Relaxed structures: Fm-3m Li2O(111) on Fm-3m Rb2O(111)

9 cells of Li2O(111) on 4 of Rb2O(111), with [01-1] along [10-1]; the film is strained by −2.1% and −2.1% in the plane and +1.1% along its normal. The learned potential PET-MAD placed the film on the substrate, for up to three pairs of terminations. DFT then relaxed up to 6 Å on each side of the interface, with the rest of the substrate held and the rest of the film rigid, and the same atoms of each slab alone.

The interface (126 Li, 83 O and 40 Rb atoms), relaxed in r2SCAN+rVV10:
249
Lattice="9.4834 0 0 -4.7417 8.2129 0 0 0 51.2" pbc="T T F"
Rb 2.376 1.365 6.885
Rb 7.118 1.365 6.885
Rb 0.005 5.471 6.885
Rb 4.747 5.471 6.885
O -0.007 2.737 8.054
O 4.735 2.737 8.054
O -2.378 6.844 8.054
O 2.364 6.844 8.054
Rb -2.368 4.105 9.001
Rb 2.374 4.105 9.001
Rb -4.739 8.211 9.001
Rb 0.003 8.211 9.001
Rb 0 2.737 10.967
Rb 4.742 2.737 10.967
Rb -2.371 6.843 10.967
Rb 2.371 6.843 10.967
O 0 0 11.948
O 4.742 0 11.948
O -2.371 4.106 11.948
O 2.371 4.106 11.948
Rb 2.371 1.369 12.916
Rb 7.113 1.369 12.916
Rb 0 5.475 12.916
Rb 4.742 5.475 12.916
Rb 0 0 14.852
Rb 4.742 0 14.852
Rb -2.371 4.106 14.852
Rb 2.371 4.106 14.852
O 2.371 1.369 15.82
O 7.113 1.369 15.82
O 0 5.475 15.82
O 4.742 5.475 15.82
Rb 0 2.738 16.788
Rb 4.742 2.738 16.788
Rb -2.371 6.844 16.788
Rb 2.371 6.844 16.788
Rb 2.371 1.369 18.723
Rb 7.113 1.369 18.723
Rb 0 5.475 18.723
Rb 4.742 5.475 18.723
O 0 2.738 19.691
O 4.742 2.738 19.691
O -2.371 6.844 19.691
O 2.371 6.844 19.691
Rb -2.361 4.117 20.652
Rb 2.364 4.113 20.66
Rb 0.001 8.199 20.655
Rb 4.741 8.206 20.67
Rb 0.003 2.726 22.624
Rb 4.747 2.734 22.579
Rb 2.371 6.846 22.635
Rb -2.374 6.857 22.637
O -2.362 4.11 23.498
O 2.367 4.116 23.559
O 0.01 8.204 23.556
O 4.726 8.203 23.676
Rb 2.402 1.395 24.62
Rb 7.088 1.38 24.564
Rb 4.739 5.442 24.558
Rb -0.005 5.463 24.565
Li 4.389 7.976 26.892
Li 2.717 5.153 27.043
Li 1.116 7.933 27.052
Li 1.155 2.505 27.166
Li 4.353 2.472 27.154
Li 7.515 2.539 27.181
Li 5.995 5.176 27.168
Li -1.958 7.905 27.159
Li -0.43 5.185 27.282
O 1.196 0.652 27.739
O 7.493 0.658 27.687
O 1.166 6.109 27.75
O 4.351 6.102 27.679
O 4.333 0.646 27.786
O -0.401 3.385 27.823
O 2.759 3.369 27.781
O 5.923 3.38 27.802
O -1.975 6.114 27.819
Li 2.786 7.043 28.329
Li -0.404 1.511 28.411
Li 5.926 1.536 28.423
Li 2.757 1.552 28.433
Li 4.327 4.308 28.416
Li -3.6 7.047 28.403
Li -1.994 4.287 28.519
Li 1.206 4.294 28.471
Li -0.388 7.05 28.47
Li 7.5 0.63 29.744
Li 4.331 6.122 29.742
Li 1.183 0.642 29.758
Li 4.339 0.654 29.771
Li -0.392 3.362 29.78
Li 2.771 3.373 29.771
Li 5.901 3.369 29.775
Li -1.993 6.136 29.778
Li 1.202 6.131 29.753
O -0.402 1.545 30.425
O 2.759 1.554 30.439
O 5.923 1.55 30.431
O -1.985 4.291 30.45
O 1.186 4.294 30.438
O 4.337 4.297 30.43
O -3.571 7.033 30.424
O -0.397 7.035 30.438
O 2.765 7.033 30.412
Li 1.182 2.463 31.099
Li 4.339 2.466 31.104
Li 7.5 2.46 31.095
Li -0.397 5.209 31.094
Li 2.762 5.208 31.095
Li 5.914 5.207 31.095
Li -1.984 7.947 31.1
Li 1.183 7.944 31.095
Li 4.339 7.941 31.091
Li -0.402 1.555 32.422
Li 2.76 1.555 32.422
Li 5.921 1.555 32.422
Li -1.982 4.293 32.422
Li 1.179 4.293 32.422
Li 4.34 4.293 32.422
Li -3.563 7.03 32.422
Li -0.402 7.03 32.422
Li 2.76 7.03 32.422
O 1.179 2.467 33.088
O 4.34 2.467 33.088
O 7.501 2.467 33.088
O -0.401 5.205 33.088
O 2.76 5.205 33.088
O 5.921 5.205 33.088
O -1.982 7.943 33.088
O 1.179 7.943 33.088
O 4.34 7.943 33.088
Li 1.179 0.642 33.754
Li 4.34 0.642 33.754
Li 7.501 0.642 33.754
Li -0.402 3.38 33.754
Li 2.76 3.38 33.754
Li 5.921 3.38 33.754
Li -1.982 6.118 33.754
Li 1.179 6.118 33.754
Li 4.34 6.118 33.754
Li 1.179 2.467 35.087
Li 4.34 2.467 35.087
Li 7.501 2.467 35.087
Li -0.401 5.205 35.087
Li 2.76 5.205 35.087
Li 5.921 5.205 35.087
Li -1.982 7.943 35.087
Li 1.179 7.943 35.087
Li 4.34 7.943 35.087
O 1.179 0.642 35.753
O 4.34 0.642 35.753
O 7.501 0.642 35.753
O -0.402 3.38 35.753
O 2.76 3.38 35.753
O 5.921 3.38 35.753
O -1.982 6.118 35.753
O 1.179 6.118 35.753
O 4.34 6.118 35.753
Li -0.402 1.555 36.419
Li 2.76 1.555 36.419
Li 5.921 1.555 36.419
Li -1.982 4.293 36.419
Li 1.179 4.293 36.419
Li 4.34 4.293 36.419
Li -3.563 7.03 36.419
Li -0.402 7.03 36.419
Li 2.76 7.03 36.419
Li 1.179 0.642 37.751
Li 4.34 0.642 37.751
Li 7.501 0.642 37.751
Li -0.402 3.38 37.751
Li 2.76 3.38 37.751
Li 5.921 3.38 37.751
Li -1.982 6.118 37.751
Li 1.179 6.118 37.751
Li 4.34 6.118 37.751
O -0.402 1.555 38.417
O 2.76 1.555 38.417
O 5.921 1.555 38.417
O -1.982 4.293 38.417
O 1.179 4.293 38.417
O 4.34 4.293 38.417
O -3.563 7.03 38.417
O -0.402 7.03 38.417
O 2.76 7.03 38.417
Li 1.179 2.467 39.083
Li 4.34 2.467 39.083
Li 7.501 2.467 39.083
Li -0.401 5.205 39.083
Li 2.76 5.205 39.083
Li 5.921 5.205 39.083
Li -1.982 7.943 39.083
Li 1.179 7.943 39.083
Li 4.34 7.943 39.083
Li -0.399 1.555 40.396
Li 2.762 1.555 40.396
Li 5.923 1.555 40.396
Li -1.98 4.292 40.396
Li 1.181 4.292 40.396
Li 4.343 4.292 40.396
Li -3.56 7.03 40.396
Li -0.399 7.03 40.396
Li 2.762 7.03 40.396
O 1.183 2.471 41.048
O 4.344 2.471 41.048
O 7.505 2.471 41.048
O -0.398 5.209 41.048
O 2.763 5.209 41.048
O 5.924 5.209 41.048
O -1.978 7.947 41.048
O 1.183 7.947 41.048
O 4.344 7.947 41.048
Li 1.182 0.642 41.716
Li 4.343 0.642 41.716
Li 7.504 0.642 41.716
Li -0.399 3.379 41.716
Li 2.762 3.379 41.716
Li 5.923 3.379 41.716
Li -1.98 6.117 41.716
Li 1.182 6.117 41.716
Li 4.343 6.117 41.716
Li 1.181 2.471 43.038
Li 4.343 2.471 43.038
Li 7.504 2.471 43.038
Li -0.399 5.209 43.038
Li 2.762 5.209 43.038
Li 5.923 5.209 43.038
Li -1.98 7.946 43.038
Li 1.181 7.946 43.038
Li 4.343 7.946 43.038
O 1.181 0.645 43.705
O 4.342 0.645 43.705
O 7.503 0.645 43.705
O -0.399 3.382 43.705
O 2.762 3.382 43.705
O 5.923 3.382 43.705
O -1.98 6.12 43.705
O 1.181 6.12 43.705
O 4.342 6.12 43.705
Li -0.398 1.556 44.349
Li 2.763 1.556 44.349
Li 5.924 1.556 44.349
Li -1.979 4.293 44.349
Li 1.182 4.293 44.349
Li 4.343 4.293 44.349
Li -3.559 7.031 44.349
Li -0.398 7.031 44.349
Li 2.763 7.031 44.349

The strained slab of Fm-3m Li2O(111) alone (126 Li and 63 O atoms), relaxed in r2SCAN+rVV10:
189
Lattice="9.4834 0 0 -4.7417 8.2129 0 0 0 30.24" pbc="T T F"
Li 1.179 2.468 6.497
Li 4.34 2.468 6.497
Li 7.502 2.468 6.497
Li -0.401 5.205 6.497
Li 2.76 5.205 6.497
Li 5.921 5.205 6.497
Li -1.982 7.943 6.497
Li 1.179 7.943 6.497
Li 4.34 7.943 6.497
O 1.179 0.642 7.139
O 4.34 0.642 7.139
O 7.501 0.642 7.139
O -0.401 3.38 7.139
O 2.76 3.38 7.139
O 5.921 3.38 7.139
O -1.982 6.118 7.139
O 1.179 6.118 7.139
O 4.34 6.118 7.139
Li -0.401 1.555 7.811
Li 2.76 1.555 7.811
Li 5.921 1.555 7.811
Li -1.982 4.293 7.811
Li 1.179 4.293 7.811
Li 4.34 4.293 7.811
Li -3.563 7.03 7.811
Li -0.401 7.03 7.811
Li 2.76 7.03 7.811
Li 1.179 0.643 9.137
Li 4.34 0.643 9.137
Li 7.501 0.643 9.137
Li -0.402 3.381 9.137
Li 2.759 3.381 9.137
Li 5.92 3.381 9.137
Li -1.982 6.118 9.137
Li 1.179 6.118 9.137
Li 4.34 6.118 9.137
O -0.402 1.556 9.803
O 2.759 1.556 9.803
O 5.92 1.556 9.803
O -1.982 4.293 9.803
O 1.179 4.293 9.803
O 4.34 4.293 9.803
O -3.563 7.031 9.803
O -0.402 7.031 9.803
O 2.759 7.031 9.803
Li 1.178 2.468 10.469
Li 4.339 2.468 10.469
Li 7.501 2.468 10.469
Li -0.402 5.206 10.469
Li 2.759 5.206 10.469
Li 5.92 5.206 10.469
Li -1.983 7.943 10.469
Li 1.178 7.943 10.469
Li 4.34 7.943 10.469
Li -0.403 1.556 11.789
Li 2.759 1.556 11.789
Li 5.92 1.556 11.789
Li -1.983 4.294 11.789
Li 1.178 4.294 11.789
Li 4.339 4.294 11.789
Li -3.564 7.031 11.789
Li -0.402 7.031 11.789
Li 2.759 7.031 11.789
O 1.178 2.469 12.455
O 4.339 2.469 12.455
O 7.5 2.469 12.455
O -0.403 5.206 12.455
O 2.759 5.206 12.455
O 5.92 5.206 12.455
O -1.983 7.944 12.455
O 1.178 7.944 12.455
O 4.339 7.944 12.455
Li 1.178 0.644 13.121
Li 4.339 0.644 13.121
Li 7.5 0.644 13.121
Li -0.403 3.381 13.121
Li 2.759 3.381 13.121
Li 5.92 3.381 13.121
Li -1.983 6.119 13.121
Li 1.178 6.119 13.121
Li 4.339 6.119 13.121
Li 1.178 2.469 14.453
Li 4.339 2.469 14.453
Li 7.5 2.469 14.453
Li -0.403 5.206 14.453
Li 2.759 5.206 14.453
Li 5.92 5.206 14.453
Li -1.983 7.944 14.453
Li 1.178 7.944 14.453
Li 4.339 7.944 14.453
O 1.178 0.644 15.119
O 4.339 0.644 15.119
O 7.5 0.644 15.119
O -0.403 3.381 15.119
O 2.759 3.381 15.119
O 5.92 3.381 15.119
O -1.983 6.119 15.119
O 1.178 6.119 15.119
O 4.339 6.119 15.119
Li -0.403 1.556 15.785
Li 2.759 1.556 15.785
Li 5.92 1.556 15.785
Li -1.983 4.294 15.785
Li 1.178 4.294 15.785
Li 4.339 4.294 15.785
Li -3.564 7.031 15.785
Li -0.402 7.031 15.785
Li 2.759 7.031 15.785
Li 1.178 0.644 17.117
Li 4.339 0.644 17.117
Li 7.5 0.644 17.117
Li -0.403 3.381 17.117
Li 2.759 3.381 17.117
Li 5.92 3.381 17.117
Li -1.983 6.119 17.117
Li 1.178 6.119 17.117
Li 4.339 6.119 17.117
O -0.403 1.556 17.783
O 2.759 1.556 17.783
O 5.92 1.556 17.783
O -1.983 4.294 17.783
O 1.178 4.294 17.783
O 4.339 4.294 17.783
O -3.564 7.031 17.783
O -0.402 7.031 17.783
O 2.759 7.031 17.783
Li 1.178 2.469 18.45
Li 4.339 2.469 18.45
Li 7.5 2.469 18.45
Li -0.403 5.206 18.45
Li 2.759 5.206 18.45
Li 5.92 5.206 18.45
Li -1.983 7.944 18.45
Li 1.178 7.944 18.45
Li 4.339 7.944 18.45
Li -0.4 1.556 19.763
Li 2.761 1.556 19.763
Li 5.922 1.556 19.763
Li -1.981 4.294 19.763
Li 1.18 4.294 19.763
Li 4.341 4.294 19.763
Li -3.561 7.031 19.763
Li -0.4 7.031 19.763
Li 2.761 7.031 19.763
O 1.182 2.473 20.415
O 4.343 2.473 20.415
O 7.504 2.473 20.415
O -0.399 5.21 20.415
O 2.762 5.21 20.415
O 5.923 5.21 20.415
O -1.979 7.948 20.415
O 1.182 7.948 20.415
O 4.343 7.948 20.415
Li 1.181 0.643 21.083
Li 4.342 0.643 21.083
Li 7.503 0.643 21.083
Li -0.4 3.38 21.083
Li 2.761 3.38 21.083
Li 5.922 3.38 21.083
Li -1.98 6.118 21.083
Li 1.181 6.118 21.083
Li 4.342 6.118 21.083
Li 1.18 2.472 22.405
Li 4.342 2.472 22.405
Li 7.503 2.472 22.405
Li -0.4 5.21 22.405
Li 2.761 5.21 22.405
Li 5.922 5.21 22.405
Li -1.981 7.947 22.405
Li 1.18 7.947 22.405
Li 4.342 7.947 22.405
O 1.18 0.646 23.072
O 4.341 0.646 23.072
O 7.503 0.646 23.072
O -0.4 3.383 23.072
O 2.761 3.383 23.072
O 5.922 3.383 23.072
O -1.981 6.121 23.072
O 1.18 6.121 23.072
O 4.341 6.121 23.072
Li -0.399 1.557 23.715
Li 2.762 1.557 23.715
Li 5.923 1.557 23.715
Li -1.98 4.294 23.715
Li 1.181 4.294 23.715
Li 4.342 4.294 23.715
Li -3.56 7.032 23.715
Li -0.399 7.032 23.715
Li 2.762 7.032 23.715
